Relaxed structures from a DFT study of C on Si's site at the quadruple Shockley stacking fault (4,4) on (0001) in SiC (P63mc); 4H polytype

They can include metastable forms, forms that only their symmetry keeps from distorting, and reference structures, such as a clean host or a free molecule. Many lattices were held, and may come from another functional. Learned potentials proposed many of the starting structures, and made any amorphous part.

A periodic cell with the fault and a point defect at one site (145 C and 143 Si atoms), relaxed in r2SCAN:
288
Lattice="9.2277 -5.3276 0 0 10.6552 0 0 0 30.1986" pbc="T T T"
Si 4.614 -2.665 0.001
Si 7.69 -2.665 0.001
Si 0 -0.001 0.001
Si 3.076 -0.001 0.001
Si 6.152 -0.001 -0.001
Si 1.538 2.663 0.001
Si 4.614 2.663 0.001
Si 7.69 2.663 0.001
Si 0 5.327 0.001
Si 3.076 5.327 -0.001
Si 6.152 5.327 0.001
Si 1.538 7.991 0.001
C 4.614 -2.665 1.895
C 7.69 -2.665 1.895
C 0 -0.001 1.895
C 3.076 -0.001 1.895
C 6.152 -0.001 1.894
C 1.538 2.663 1.895
C 4.614 2.663 1.895
C 7.69 2.663 1.895
C 0 5.327 1.895
C 3.076 5.327 1.894
C 6.152 5.327 1.895
C 1.538 7.991 1.895
Si 6.152 -3.553 2.521
Si 1.538 -0.889 2.521
Si 4.614 -0.889 2.521
Si 7.69 -0.889 2.521
Si 0 1.775 2.521
Si 3.076 1.775 2.521
Si 6.152 1.775 2.521
Si 1.538 4.439 2.521
Si 4.614 4.439 2.521
Si 7.69 4.439 2.521
Si 0 7.103 2.521
Si 3.076 7.102 2.521
C 6.152 -3.553 4.409
C 1.538 -0.889 4.409
C 4.614 -0.889 4.409
C 7.69 -0.889 4.409
C 0 1.775 4.409
C 3.076 1.775 4.409
C 6.152 1.775 4.409
C 1.538 4.439 4.409
C 4.614 4.439 4.409
C 7.69 4.439 4.409
C 0 7.102 4.409
C 3.076 7.102 4.409
Si 7.69 -4.441 5.042
Si 3.076 -1.777 5.042
Si 6.152 -1.777 5.042
Si 1.538 0.887 5.042
Si 4.614 0.887 5.042
Si 7.69 0.887 5.042
Si 0 3.551 5.042
Si 3.076 3.551 5.042
Si 6.152 3.551 5.042
Si 1.538 6.215 5.042
Si 4.614 6.214 5.042
Si 0 8.878 5.042
C 7.69 -4.441 6.936
C 3.077 -1.777 6.937
C 6.152 -1.777 6.937
C 1.538 0.887 6.936
C 4.614 0.887 6.937
C 7.69 0.887 6.937
C 0.001 3.551 6.937
C 3.076 3.551 6.937
C 6.152 3.551 6.937
C 1.539 6.215 6.937
C 4.614 6.214 6.937
C 0 8.878 6.936
Si 6.152 -3.553 7.563
Si 1.539 -0.889 7.563
Si 4.615 -0.889 7.564
Si 7.69 -0.889 7.564
Si 0 1.775 7.563
Si 3.076 1.775 7.563
Si 6.152 1.775 7.564
Si 1.539 4.439 7.564
Si 4.614 4.439 7.564
Si 7.69 4.439 7.563
Si 0.001 7.103 7.563
Si 3.077 7.102 7.564
C 6.152 -3.552 9.452
C 1.539 -0.889 9.451
C 4.615 -0.889 9.453
C 7.69 -0.888 9.453
C 0.001 1.776 9.451
C 3.077 1.775 9.451
C 6.152 1.775 9.453
C 1.539 4.439 9.453
C 4.614 4.439 9.453
C 7.69 4.439 9.451
C 0.001 7.103 9.452
C 3.077 7.102 9.453
Si 4.615 -2.665 10.081
Si 7.69 -2.664 10.08
Si 0.001 -0.001 10.079
Si 3.077 -0.001 10.08
Si 6.152 -0.001 10.083
Si 1.539 2.663 10.08
Si 4.614 2.663 10.081
Si 7.69 2.663 10.08
Si 0.001 5.327 10.081
Si 3.077 5.327 10.083
Si 6.152 5.327 10.08
Si 1.539 7.991 10.08
C 4.615 -2.665 11.97
C 7.691 -2.664 11.969
C 0.001 0 11.967
C 3.077 -0.001 11.969
C 6.152 -0.001 11.974
C 1.539 2.663 11.969
C 4.614 2.663 11.97
C 7.69 2.663 11.969
C 0.001 5.328 11.97
C 3.077 5.327 11.974
C 6.153 5.327 11.969
C 1.539 7.991 11.969
Si 7.691 -4.44 12.595
Si 3.077 -1.776 12.596
Si 6.153 -1.778 12.6
Si 1.538 0.887 12.595
Si 4.612 0.888 12.6
Si 7.692 0.889 12.6
Si 3.076 3.549 12.6
Si 0.001 3.552 12.596
Si 6.152 3.551 12.596
Si 1.537 6.217 12.6
Si 4.617 6.215 12.6
Si 0.001 8.879 12.595
C 7.693 -4.441 14.482
C 3.077 -1.777 14.484
C 6.155 -1.78 14.49
C 1.536 0.886 14.482
C 4.61 0.887 14.49
C 7.693 0.892 14.49
C 3.074 3.547 14.49
C 0.001 3.552 14.484
C 6.152 3.551 14.484
C 1.537 6.219 14.49
C 4.619 6.215 14.49
C 0.001 8.882 14.481
Si 6.163 -3.558 15.127
Si 1.538 -0.888 15.114
Si 4.616 -0.891 15.118
Si 7.692 -0.886 15.117
Si 0.001 1.775 15.114
Si 3.066 1.769 15.127
Si 6.15 1.775 15.117
Si 1.537 4.442 15.117
Si 4.613 4.437 15.118
Si 7.691 4.44 15.114
Si 0.001 7.115 15.127
Si 3.08 7.103 15.117
C 6.174 -3.565 17.033
C 1.541 -0.889 17.004
C 4.619 -0.894 17.009
C 7.693 -0.881 17.009
C 0.001 1.778 17.004
C 3.055 1.763 17.033
C 6.145 1.774 17.009
C 1.536 4.446 17.009
C 4.61 4.433 17.009
C 7.689 4.438 17.004
C 0.001 7.129 17.033
C 3.084 7.102 17.009
Si 3.079 -1.778 17.631
Si 6.162 -1.781 17.634
Si 4.606 0.882 17.634
Si 7.69 0.898 17.634
Si 3.067 3.547 17.634
Si 6.15 3.55 17.631
Si 0.001 3.554 17.631
Si 1.539 6.225 17.634
Si 4.623 6.21 17.634
Si 7.726 -4.461 17.663
Si 1.503 0.867 17.663
Si 0.001 8.92 17.663
C 3.084 -1.78 19.515
C 6.175 -1.797 19.517
C 4.585 0.879 19.517
C 7.698 0.918 19.517
C 3.054 3.53 19.517
C 6.145 3.547 19.515
C 0.001 3.56 19.515
C 1.531 6.245 19.517
C 4.644 6.206 19.517
C 7.855 -4.535 19.581
C 1.373 0.792 19.581
C 0.001 9.07 19.581
Si 4.623 -2.669 20.14
Si 7.726 -2.698 20.147
C 0 0 20.14
Si 3.029 -0.014 20.147
Si 6.153 0 20.142
Si 1.503 2.629 20.147
Si 4.606 2.658 20.14
Si 7.702 2.712 20.147
Si 0.001 5.338 20.14
Si 3.076 5.327 20.142
Si 6.2 5.314 20.147
Si 1.527 8.039 20.147
C 0.001 0 21.82
C 4.615 -2.665 22.024
C 7.69 -2.663 22.024
C 3.078 -0.001 22.024
C 6.152 0 22.023
C 1.539 2.665 22.024
C 4.613 2.663 22.024
C 7.689 2.663 22.024
C 0.001 5.329 22.024
C 3.076 5.327 22.023
C 6.151 5.327 22.024
C 1.54 7.99 22.024
Si 6.153 -3.552 22.648
Si 1.523 -0.879 22.598
Si 4.614 -0.888 22.647
Si 7.691 -0.888 22.647
Si 0.001 1.758 22.598
Si 3.075 1.775 22.648
Si 6.152 1.776 22.647
Si 1.538 4.439 22.647
Si 4.615 4.439 22.647
Si 7.706 4.449 22.598
Si 0.001 7.105 22.648
Si 3.076 7.104 22.647
C 6.152 -3.552 24.532
C 1.523 -0.88 24.501
C 4.613 -0.887 24.532
C 7.689 -0.89 24.532
C 0 1.758 24.501
C 3.077 1.776 24.532
C 6.154 1.776 24.532
C 1.539 4.437 24.532
C 4.615 4.441 24.532
C 7.705 4.448 24.501
C 0 7.103 24.532
C 3.074 7.103 24.532
Si 3.068 -1.772 25.149
Si 0 3.542 25.149
Si 6.16 3.556 25.149
Si 7.693 -4.441 25.153
Si 6.151 -1.777 25.163
Si 1.536 0.886 25.153
Si 4.615 0.889 25.163
Si 7.691 0.886 25.163
Si 3.078 3.551 25.163
Si 1.537 6.214 25.163
Si 4.614 6.217 25.163
Si 0 8.882 25.153
C 7.691 -4.441 27.049
C 3.071 -1.774 27.046
C 1.537 0.887 27.049
C 0 3.545 27.047
C 6.157 3.554 27.046
C 0 8.88 27.049
C 6.151 -1.777 27.055
C 4.615 0.888 27.055
C 7.691 0.886 27.055
C 3.077 3.551 27.055
C 1.537 6.214 27.055
C 4.613 6.216 27.055
Si 6.153 -3.553 27.679
Si 1.536 -0.888 27.677
Si 4.612 -0.888 27.677
Si 7.691 -0.891 27.677
Si 0 1.773 27.677
Si 3.076 1.775 27.679
Si 6.154 1.777 27.677
Si 1.538 4.437 27.677
Si 4.616 4.44 27.677
Si 7.692 4.44 27.677
Si 0 7.104 27.679
Si 3.075 7.104 27.677
C 6.153 -3.553 29.567
C 1.538 -0.889 29.566
C 4.613 -0.889 29.566
C 7.691 -0.889 29.565
C 0 1.775 29.566
C 3.075 1.775 29.567
C 6.152 1.776 29.566
C 1.537 4.438 29.566
C 4.615 4.438 29.566
C 7.69 4.439 29.566
C 0 7.103 29.567
C 3.076 7.104 29.566

A periodic cell with the fault and a point defect at one site (145 C and 143 Si atoms), relaxed in r2SCAN:
288
Lattice="9.2277 -5.3276 0 0 10.6552 0 0 0 30.1986" pbc="T T T"
Si 4.612 -2.656 0.016
Si 7.699 -2.666 0.016
Si 3.076 0.041 0.044
Si 6.154 -0.001 0.019
Si 1.574 2.643 0.044
Si 4.579 2.643 0.044
Si 7.682 2.661 0.016
Si 0.006 5.32 0.016
Si 3.076 5.329 0.019
Si 6.147 5.32 0.016
Si 9.227 5.326 0.019
Si 1.541 7.999 0.016
C 7.722 -2.672 1.905
C 4.605 -2.633 1.905
C 6.162 -0.006 1.907
C 7.658 2.655 1.905
C 0.024 5.303 1.905
C 3.077 5.338 1.907
C 6.13 5.303 1.905
C 9.219 5.321 1.907
C 1.548 8.023 1.905
C 3.077 0.196 1.97
C 1.708 2.565 1.97
C 4.445 2.565 1.97
Si 6.152 -3.552 2.526
Si 7.7 -0.894 2.529
Si 1.55 -0.839 2.534
Si 4.603 -0.839 2.534
Si 0.049 1.761 2.534
C 3.077 1.775 2.532
Si 6.104 1.761 2.534
Si 1.576 4.404 2.534
Si 4.577 4.405 2.534
Si 7.681 4.434 2.529
Si 0.001 7.103 2.526
Si 3.077 7.114 2.529
C 3.076 1.775 4.209
C 6.152 -3.552 4.408
C 4.616 -0.889 4.41
C 7.692 -0.89 4.41
C 0 1.775 4.41
C 6.153 1.775 4.41
C 1.539 4.44 4.41
C 4.614 4.441 4.41
C 7.688 4.438 4.41
C 0 7.103 4.408
C 3.076 7.106 4.41
C 1.537 9.767 4.41
Si 7.691 -4.441 5.038
Si 3.076 -1.774 5.038
Si 6.153 -1.776 5.038
Si 1.554 0.896 4.991
Si 4.599 0.896 4.991
Si 7.69 0.886 5.038
Si 3.076 3.533 4.991
Si 0.002 3.55 5.038
Si 6.151 3.551 5.038
Si 1.54 6.215 5.038
Si 4.613 6.215 5.038
Si 0 8.88 5.038
C 7.691 -4.44 6.929
C 6.151 -1.775 6.929
C 9.226 -1.776 6.927
C 1.552 0.896 6.899
C 4.6 0.895 6.899
C 7.689 0.888 6.929
C 3.076 3.535 6.899
C 6.153 3.552 6.927
C 1.538 6.214 6.929
C 4.613 6.214 6.929
C 0.001 8.88 6.929
C 3.076 8.877 6.927
Si 1.541 -0.883 7.542
Si 4.611 -0.883 7.542
Si 0.006 1.776 7.542
Si 3.076 1.775 7.546
Si 6.146 1.776 7.542
Si 1.541 4.434 7.542
Si 4.611 4.434 7.542
Si 6.152 -3.552 7.554
Si 7.689 -0.888 7.553
Si 7.69 4.44 7.554
Si 0 7.103 7.554
Si 3.076 7.103 7.553
C 6.152 -3.552 9.44
C 1.538 -0.884 9.433
C 4.613 -0.884 9.433
C 7.69 -0.888 9.44
C 0.003 1.774 9.433
C 3.076 1.776 9.435
C 6.148 1.774 9.433
C 1.541 4.438 9.433
C 4.61 4.438 9.433
C 7.688 4.439 9.44
C -0.001 7.103 9.44
C 3.076 7.104 9.44
Si 4.614 -2.662 10.065
Si 7.691 -2.665 10.065
Si 0 0 10.065
Si 3.076 0.001 10.064
Si 6.151 0 10.065
Si 1.539 2.663 10.064
Si 4.612 2.663 10.064
Si 7.687 2.662 10.065
Si 0.002 5.327 10.065
Si 3.076 5.327 10.065
Si 6.149 5.327 10.065
Si 1.537 7.994 10.065
C 4.613 -2.662 11.954
C 7.69 -2.664 11.954
C -0.001 0 11.954
C 3.075 0 11.953
C 6.151 0 11.954
C 1.537 2.664 11.953
C 4.613 2.664 11.953
C 7.688 2.663 11.954
C 0 5.327 11.954
C 3.075 5.328 11.954
C 6.15 5.327 11.954
C 1.537 7.993 11.954
Si 3.075 -1.775 12.582
Si 6.152 -1.776 12.581
Si 1.537 0.888 12.581
Si 4.613 0.888 12.581
Si 7.689 0.887 12.581
Si 0 3.551 12.582
Si 3.075 3.552 12.581
Si 6.15 3.551 12.582
Si 9.226 3.552 12.581
Si 1.538 6.216 12.581
Si 4.613 6.216 12.581
Si 7.689 6.215 12.581
C 7.689 -4.44 14.47
C 3.075 -1.775 14.47
C 6.151 -1.776 14.47
C 1.537 0.888 14.47
C 4.613 0.888 14.47
C 7.689 0.888 14.47
C -0.001 3.552 14.47
C 3.075 3.552 14.47
C 6.151 3.552 14.47
C 9.227 3.552 14.47
C 1.537 6.216 14.47
C 4.613 6.216 14.47
Si 6.151 -3.552 15.103
Si 9.227 -3.552 15.103
Si 1.537 -0.888 15.103
Si 4.613 -0.888 15.103
Si 7.689 -0.888 15.103
Si 3.075 1.776 15.103
Si 6.151 1.776 15.103
Si 1.537 4.44 15.103
Si 4.613 4.44 15.103
Si 7.689 4.44 15.103
Si -0.001 7.104 15.103
Si 3.075 7.104 15.103
C 6.151 -3.552 16.997
C 1.537 -0.888 16.997
C 4.613 -0.888 16.997
C 7.689 -0.888 16.997
C -0.001 1.776 16.997
C 3.075 1.776 16.997
C 6.151 1.776 16.997
C 1.537 4.44 16.997
C 4.613 4.44 16.997
C 7.689 4.44 16.997
C -0.001 7.104 16.997
C 3.075 7.104 16.997
Si 7.689 -4.439 17.623
Si 3.075 -1.776 17.623
Si 6.151 -1.776 17.623
Si 1.537 0.888 17.623
Si 4.613 0.888 17.623
Si 7.689 0.888 17.624
Si -0.001 3.552 17.623
Si 3.075 3.552 17.623
Si 6.151 3.552 17.623
Si 1.537 6.216 17.623
Si 4.613 6.216 17.624
Si -0.001 8.88 17.623
C 7.689 -4.439 19.512
C 3.076 -1.776 19.512
C 6.151 -1.776 19.512
C 1.537 0.888 19.512
C 4.613 0.888 19.512
C 7.689 0.888 19.512
C -0.001 3.552 19.512
C 3.076 3.552 19.512
C 6.152 3.552 19.512
C 1.537 6.216 19.512
C 4.614 6.216 19.512
C 0 8.879 19.512
Si 4.614 -2.664 20.141
Si 7.689 -2.664 20.141
Si 0 0 20.14
Si 3.075 0 20.14
Si 6.151 0 20.141
Si 1.537 2.664 20.14
Si 4.614 2.664 20.14
Si 7.69 2.664 20.141
Si -0.001 5.328 20.141
Si 3.076 5.328 20.141
Si 6.152 5.328 20.141
Si 1.538 7.991 20.141
C 4.614 -2.665 22.031
C 7.689 -2.664 22.031
C 0 0 22.03
C 3.076 0 22.029
C 6.152 0 22.03
C 1.538 2.664 22.029
C 4.614 2.664 22.029
C 7.69 2.664 22.031
C 0 5.328 22.031
C 3.076 5.327 22.03
C 6.152 5.328 22.031
C 1.538 7.991 22.03
Si 6.152 -3.552 22.659
Si 1.538 -0.889 22.657
Si 4.614 -0.888 22.657
Si 7.689 -0.888 22.659
Si 0 1.776 22.657
Si 3.076 1.776 22.656
Si 6.152 1.776 22.657
Si 1.538 4.44 22.657
Si 4.614 4.44 22.657
Si 7.69 4.44 22.659
Si 0 7.103 22.659
Si 3.076 7.103 22.659
C 6.152 -3.552 24.549
C 1.539 -0.889 24.545
C 4.614 -0.889 24.545
C 7.689 -0.888 24.549
C 0 1.776 24.545
C 3.076 1.775 24.544
C 6.152 1.776 24.545
C 1.538 4.439 24.545
C 4.615 4.439 24.545
C 7.691 4.44 24.549
C 0 7.103 24.549
C 3.076 7.102 24.549
Si 7.692 -4.439 25.181
Si 3.076 -1.776 25.18
Si 6.15 -1.776 25.182
Si 1.538 0.887 25.176
Si 4.615 0.887 25.176
Si 7.689 0.889 25.182
Si 0.001 3.551 25.179
Si 3.076 3.552 25.176
Si 6.152 3.551 25.179
Si 1.538 6.213 25.181
Si 4.615 6.213 25.181
Si 0.002 8.88 25.182
C 7.693 -4.438 27.077
C 3.076 -1.776 27.074
C 6.148 -1.775 27.077
C 1.539 0.887 27.068
C 4.614 0.887 27.068
C 7.687 0.89 27.077
C 0 3.551 27.074
C 3.077 3.551 27.068
C 6.152 3.551 27.074
C 1.538 6.211 27.077
C 4.615 6.211 27.077
C 0.004 8.88 27.077
Si 6.152 -3.552 27.701
Si 1.543 -0.884 27.704
Si 4.609 -0.884 27.704
Si 7.689 -0.888 27.698
Si 0.007 1.778 27.704
Si 3.076 1.775 27.684
Si 6.146 1.778 27.704
Si 1.54 4.433 27.704
Si 4.613 4.433 27.704
Si 7.691 4.44 27.698
Si 0 7.103 27.701
Si 3.076 7.102 27.698
C 6.152 -3.552 29.589
C 1.547 -0.878 29.597
C 4.606 -0.878 29.597
C 7.691 -0.889 29.583
C 0.014 1.778 29.597
C 3.077 1.775 29.557
C 6.139 1.778 29.597
C 1.543 4.426 29.597
C 4.61 4.426 29.597
C 7.689 4.438 29.583
C 0.001 7.103 29.589
C 3.076 7.104 29.583

A periodic cell with the fault and a point defect at one site (145 C and 143 Si atoms), relaxed in r2SCAN:
288
Lattice="9.2277 -5.3276 0 0 10.6552 0 0 0 30.1986" pbc="T T T"
Si 4.604 -2.657 0.011
Si 7.698 -2.715 0.017
C 0 0 0.001
Si 3.028 0.019 0.017
Si 6.152 0 0.012
Si 1.531 2.613 0.017
Si 4.625 2.67 0.011
Si 7.731 2.696 0.017
Si 0 5.315 0.011
Si 3.076 5.328 0.012
Si 6.2 5.347 0.017
Si 1.498 8.024 0.017
C 0 0 1.698
C 4.612 -2.662 1.9
C 7.685 -2.665 1.899
C 3.078 0.006 1.899
C 6.152 0 1.899
C 1.544 2.663 1.899
C 4.617 2.666 1.9
C 7.694 2.66 1.899
C 0 5.325 1.9
C 3.076 5.328 1.899
C 6.151 5.334 1.899
C 1.534 7.988 1.899
Si 6.149 -3.55 2.525
Si 1.523 -0.879 2.468
Si 4.612 -0.885 2.52
Si 7.689 -0.89 2.52
Si 0 1.759 2.468
Si 3.079 1.778 2.525
Si 6.155 1.776 2.52
Si 1.539 4.437 2.52
Si 4.616 4.442 2.52
Si 7.705 4.449 2.468
Si 0.001 7.101 2.525
Si 3.073 7.104 2.52
C 6.15 -3.55 4.407
C 1.524 -0.879 4.372
C 4.613 -0.885 4.404
C 7.689 -0.89 4.404
C 0 1.76 4.372
C 3.078 1.777 4.407
C 6.155 1.777 4.404
C 1.539 4.438 4.404
C 4.615 4.442 4.404
C 7.704 4.448 4.372
C 0 7.102 4.407
C 3.073 7.104 4.404
Si 7.692 -4.441 5.024
Si 3.068 -1.771 5.021
Si 6.15 -1.775 5.037
Si 1.536 0.887 5.024
Si 4.615 0.89 5.037
Si 7.691 0.887 5.037
Si 0 3.543 5.021
Si 3.078 3.552 5.037
Si 6.16 3.557 5.021
Si 1.537 6.214 5.037
Si 4.613 6.218 5.037
Si 0 8.883 5.024
C 7.691 -4.439 6.921
C 3.071 -1.772 6.919
C 6.15 -1.775 6.928
C 1.537 0.888 6.921
C 4.615 0.89 6.928
C 7.69 0.887 6.929
C 0 3.547 6.919
C 3.077 3.553 6.928
C 6.157 3.555 6.919
C 1.537 6.215 6.929
C 4.613 6.217 6.928
C 0 8.881 6.921
Si 1.536 -0.886 7.55
Si 0 1.774 7.55
Si 7.692 4.442 7.55
Si 6.153 -3.551 7.551
Si 4.612 -0.887 7.551
Si 7.69 -0.89 7.551
Si 3.075 1.776 7.551
Si 6.153 1.778 7.551
Si 1.537 4.438 7.551
Si 4.616 4.441 7.551
Si 0 7.105 7.551
Si 3.074 7.106 7.551
C 6.153 -3.551 9.44
C 1.538 -0.887 9.439
C 4.613 -0.888 9.439
C 7.691 -0.888 9.439
C 0 1.776 9.439
C 3.075 1.776 9.44
C 6.152 1.778 9.439
C 1.537 4.44 9.439
C 4.615 4.44 9.439
C 7.69 4.441 9.439
C 0 7.105 9.44
C 3.076 7.105 9.439
Si 4.614 -2.663 10.068
Si 7.69 -2.664 10.068
Si 0 0.001 10.068
Si 3.076 0.001 10.068
Si 6.152 0.001 10.066
Si 1.538 2.664 10.068
Si 4.614 2.664 10.068
Si 7.69 2.665 10.068
Si 0 5.329 10.068
Si 3.076 5.328 10.066
Si 6.152 5.328 10.068
Si 1.538 7.993 10.068
C 4.614 -2.663 11.957
C 7.69 -2.663 11.957
C 0 0.001 11.957
C 3.076 0.001 11.957
C 6.152 0.001 11.956
C 1.538 2.664 11.957
C 4.614 2.664 11.957
C 7.69 2.665 11.957
C 0 5.329 11.957
C 3.076 5.328 11.956
C 6.152 5.328 11.957
C 1.538 7.992 11.957
Si 7.69 -4.439 12.585
Si 3.076 -1.775 12.585
Si 6.152 -1.775 12.584
Si 1.538 0.889 12.585
Si 4.614 0.889 12.585
Si 7.69 0.889 12.585
Si 0 3.553 12.585
Si 3.076 3.553 12.584
Si 6.152 3.552 12.585
Si 1.538 6.216 12.584
Si 4.614 6.216 12.585
Si 0 8.88 12.585
C 7.69 -4.439 14.473
C 3.076 -1.775 14.473
C 6.152 -1.775 14.473
C 1.538 0.889 14.473
C 4.614 0.889 14.473
C 7.69 0.889 14.473
C 0 3.553 14.473
C 3.076 3.553 14.473
C 6.152 3.552 14.473
C 1.538 6.216 14.473
C 4.614 6.216 14.473
C 0 8.88 14.473
Si 6.152 -3.551 15.106
Si 1.538 -0.887 15.106
Si 4.614 -0.887 15.106
Si 7.69 -0.887 15.106
Si 0 1.777 15.106
Si 3.076 1.777 15.106
Si 6.152 1.777 15.106
Si 1.538 4.441 15.106
Si 4.614 4.441 15.106
Si 7.69 4.44 15.106
Si 0 7.104 15.106
Si 3.076 7.104 15.106
C 6.152 -3.551 17.001
C 1.538 -0.887 17
C 4.614 -0.887 17.001
C 7.69 -0.887 17
C 0.001 1.777 17
C 3.077 1.777 17.001
C 6.152 1.777 17.001
C 1.539 4.44 17.001
C 4.614 4.441 17.001
C 7.69 4.44 17
C 0.001 7.104 17.001
C 3.076 7.104 17
Si 7.69 -4.439 17.626
Si 3.076 -1.775 17.627
Si 6.152 -1.775 17.627
Si 1.539 0.889 17.626
Si 4.615 0.889 17.627
Si 7.69 0.888 17.627
Si 0.001 3.552 17.627
Si 3.077 3.553 17.627
Si 6.152 3.553 17.627
Si 1.539 6.216 17.627
Si 4.614 6.216 17.627
Si 0.001 8.88 17.626
C 7.69 -4.439 19.515
C 3.076 -1.775 19.515
C 6.152 -1.775 19.516
C 1.539 0.889 19.515
C 4.615 0.889 19.516
C 7.69 0.888 19.516
C 0.001 3.552 19.515
C 3.077 3.553 19.516
C 6.153 3.553 19.515
C 1.539 6.216 19.516
C 4.614 6.216 19.516
C 0.001 8.88 19.515
Si 4.614 -2.663 20.145
Si 7.69 -2.663 20.144
Si 0.001 0.001 20.142
Si 3.077 0.001 20.144
Si 6.152 0.001 20.146
Si 1.539 2.665 20.143
Si 4.615 2.665 20.144
Si 7.69 2.664 20.144
Si 0.001 5.328 20.145
Si 3.077 5.328 20.146
Si 6.152 5.328 20.144
Si 1.539 7.992 20.144
C 4.614 -2.663 22.034
C 7.69 -2.664 22.032
C 0.001 0 22.031
C 3.076 0 22.032
C 6.152 0 22.038
C 1.539 2.664 22.032
C 4.615 2.665 22.034
C 7.691 2.664 22.032
C 0.001 5.327 22.034
C 3.077 5.328 22.038
C 6.153 5.328 22.032
C 1.538 7.992 22.032
Si 6.152 -3.551 22.66
Si 1.538 -0.887 22.658
Si 4.612 -0.888 22.663
Si 7.692 -0.889 22.663
Si 0.001 1.776 22.658
Si 3.077 1.776 22.66
Si 6.153 1.778 22.663
Si 1.537 4.438 22.663
Si 4.617 4.44 22.663
Si 7.691 4.44 22.658
Si 0.001 7.103 22.66
Si 3.076 7.106 22.663
C 6.152 -3.551 24.548
C 1.536 -0.887 24.545
C 0.001 1.773 24.545
C 3.077 1.776 24.547
C 7.693 4.441 24.545
C 0.001 7.103 24.548
C 4.61 -0.888 24.553
C 7.693 -0.892 24.553
C 6.155 1.78 24.554
C 1.537 4.436 24.553
C 4.619 4.44 24.554
C 3.074 7.107 24.553
Si 7.691 -4.44 25.178
Si 3.067 -1.77 25.191
Si 6.15 -1.776 25.181
Si 1.538 0.888 25.178
Si 4.616 0.891 25.181
Si 7.692 0.885 25.181
Si 0.001 3.54 25.191
Si 3.08 3.552 25.181
Si 6.163 3.558 25.191
Si 1.537 6.213 25.181
Si 4.613 6.218 25.181
Si 0.001 8.88 25.178
C 7.689 -4.439 27.067
C 3.055 -1.763 27.097
C 6.145 -1.775 27.073
C 1.541 0.889 27.067
C 4.619 0.893 27.073
C 7.693 0.881 27.073
C 0.001 3.527 27.097
C 3.084 3.553 27.073
C 6.174 3.564 27.097
C 1.536 6.208 27.073
C 4.61 6.221 27.073
C 0.001 8.877 27.067
Si 6.149 -3.55 27.693
Si 1.504 -0.868 27.725
Si 4.606 -0.882 27.698
Si 7.69 -0.898 27.698
Si 0.001 1.736 27.725
Si 3.08 1.778 27.693
Si 6.162 1.781 27.698
Si 1.539 4.429 27.698
Si 4.623 4.445 27.698
Si 7.725 4.46 27.725
Si 0.001 7.1 27.693
Si 3.067 7.108 27.698
C 6.142 -3.546 29.575
C 4.583 -0.878 29.581
C 7.697 -0.92 29.581
C 1.372 -0.792 29.642
C 0.001 1.584 29.642
C 3.086 1.782 29.575
C 6.176 1.798 29.581
C 1.532 4.408 29.581
C 4.646 4.45 29.581
C 7.857 4.536 29.642
C 0.001 7.092 29.575
C 3.052 7.126 29.581
